Relaxed structures: R-3m GaGeTe(0001) on P-421m BaSe3(101)

4 cells of GaGeTe(0001) on 1 of BaSe3(101), with [10-10] along [010]; the film is strained by +4.1% and +4.1% in the plane and −2.3% along its normal. The learned potential PET-MAD placed the film on the substrate, for up to three pairs of terminations. DFT then relaxed up to 6 Å on each side of the interface, with the rest of the substrate held and the rest of the film rigid, and the same atoms of each slab alone.

The interface (14 Ba, 16 Ga, 16 Ge, 42 Se and 16 Te atoms), relaxed in r2SCAN+rVV10:
104
Lattice="7.3075 0 0 0 8.4428 0 0 0 60.48" pbc="T T F"
Se 5.028 3.914 6.747
Ba 3.701 1.104 7.698
Se 0.079 0.675 8.102
Se 2.337 6.422 8.131
Se 5.891 7.321 8.47
Se 3.746 4.552 8.631
Ba 7.252 4.404 9.216
Se 1.395 1.34 9.971
Se 5.093 1.928 10.522
Ba 3.636 7.371 11.125
Se 7.298 7.068 11.768
Se 2.246 4.382 11.876
Se 5.91 5.188 12.203
Se 3.654 2.51 12.326
Ba 0 2.147 12.953
Se 1.397 7.607 13.603
Se 5.051 8.292 14.134
Ba 3.654 5.309 14.783
Se 0 4.946 15.41
Se 2.256 2.268 15.534
Se 5.91 3.07 15.863
Se 3.654 0.392 15.986
Ba 0 0.029 16.613
Se 1.397 5.489 17.263
Se 5.051 6.174 17.794
Ba 3.654 3.191 18.443
Se 0 2.828 19.07
Se 2.256 0.15 19.194
Se 5.91 0.952 19.523
Se 3.654 6.717 19.646
Ba 0 6.354 20.273
Se 1.397 3.371 20.923
Se 5.051 4.056 21.454
Ba 3.654 1.073 22.103
Se 0 0.711 22.73
Se 2.256 6.475 22.854
Se 5.91 7.277 23.183
Se 3.654 4.599 23.306
Ba 0 4.236 23.933
Se 1.397 1.253 24.583
Se 5.051 1.938 25.114
Ba 3.654 7.398 25.763
Se 0 7.036 26.39
Se 2.256 4.351 26.537
Se 5.901 5.157 26.815
Se 3.646 2.464 26.964
Ba 7.288 2.145 27.615
Se 1.421 7.583 28.217
Se 5.036 8.205 28.791
Ba 3.66 5.146 29.441
Se 0.029 4.94 29.966
Se 2.253 2.226 30.232
Se 3.7 0.407 30.649
Se 5.956 3.11 30.614
Ba 0.044 0.018 31.084
Se 1.4 5.625 31.793
Te 2.411 3.189 34.241
Te 6.022 5.323 34.241
Te 6.029 1.088 34.372
Te 2.395 7.451 34.366
Ga 7.298 3.238 35.446
Ga 3.555 1.137 35.529
Ga 3.627 5.276 35.478
Ga 7.236 7.386 35.504
Ge 3.616 1.087 37.948
Ge 7.262 3.202 37.897
Ge 3.603 5.304 37.915
Ge 7.263 7.411 37.933
Ge 1.164 1.085 38.662
Ge 4.818 3.196 38.662
Ge 1.164 5.306 38.662
Ge 4.818 7.417 38.662
Ga 1.163 1.084 41.096
Ga 4.817 3.195 41.096
Ga 1.163 5.306 41.096
Ga 4.817 7.416 41.096
Te 6.036 1.086 42.28
Te 2.382 3.197 42.28
Te 6.036 5.308 42.28
Te 2.382 7.418 42.28
Te 1.164 1.088 45.786
Te 4.818 3.199 45.786
Te 1.164 5.309 45.786
Te 4.818 7.42 45.786
Ga 6.035 1.088 46.97
Ga 2.381 3.199 46.97
Ga 6.035 5.31 46.97
Ga 2.381 7.42 46.97
Ge 6.036 1.085 49.403
Ge 2.382 3.196 49.403
Ge 6.036 5.306 49.403
Ge 2.382 7.417 49.403
Ge 3.599 1.086 50.143
Ge 7.253 3.196 50.143
Ge 3.599 5.307 50.143
Ge 7.253 7.418 50.143
Ga 3.594 1.087 52.575
Ga 7.248 3.197 52.575
Ga 3.594 5.308 52.575
Ga 7.248 7.419 52.575
Te 1.158 1.088 53.746
Te 4.812 3.199 53.746
Te 1.158 5.309 53.746
Te 4.812 7.42 53.746

The strained slab of R-3m GaGeTe(0001) alone (16 Ga, 16 Ge and 16 Te atoms), relaxed in r2SCAN+rVV10:
48
Lattice="7.3075 0 0 0 8.4428 0 0 0 33.6" pbc="T T F"
Te 6.036 1.075 7.086
Te 2.385 3.185 7.084
Te 6.039 5.294 7.085
Te 2.382 7.405 7.087
Ga 3.599 1.073 8.258
Ga 7.257 3.184 8.257
Ga 3.603 5.294 8.258
Ga 7.254 7.406 8.258
Ge 3.598 1.072 10.69
Ge 7.251 3.183 10.691
Ge 3.597 5.294 10.691
Ge 7.251 7.404 10.691
Ge 1.161 1.072 11.432
Ge 4.814 3.183 11.432
Ge 1.161 5.293 11.432
Ge 4.814 7.404 11.432
Ga 1.159 1.072 13.866
Ga 4.813 3.182 13.866
Ga 1.159 5.293 13.866
Ga 4.813 7.404 13.866
Te 6.032 1.074 15.05
Te 2.378 3.184 15.05
Te 6.032 5.295 15.05
Te 2.378 7.406 15.05
Te 1.161 1.075 18.556
Te 4.814 3.186 18.556
Te 1.161 5.297 18.556
Te 4.814 7.407 18.556
Ga 6.031 1.076 19.741
Ga 2.378 3.186 19.741
Ga 6.031 5.297 19.741
Ga 2.378 7.408 19.741
Ge 6.032 1.072 22.174
Ge 2.379 3.183 22.174
Ge 6.032 5.294 22.174
Ge 2.379 7.404 22.174
Ge 3.595 1.073 22.913
Ge 7.249 3.184 22.913
Ge 3.595 5.294 22.913
Ge 7.249 7.405 22.913
Ga 3.591 1.074 25.346
Ga 7.244 3.184 25.346
Ga 3.591 5.295 25.346
Ga 7.244 7.406 25.346
Te 1.154 1.075 26.516
Te 4.808 3.186 26.516
Te 1.154 5.297 26.516
Te 4.808 7.407 26.516
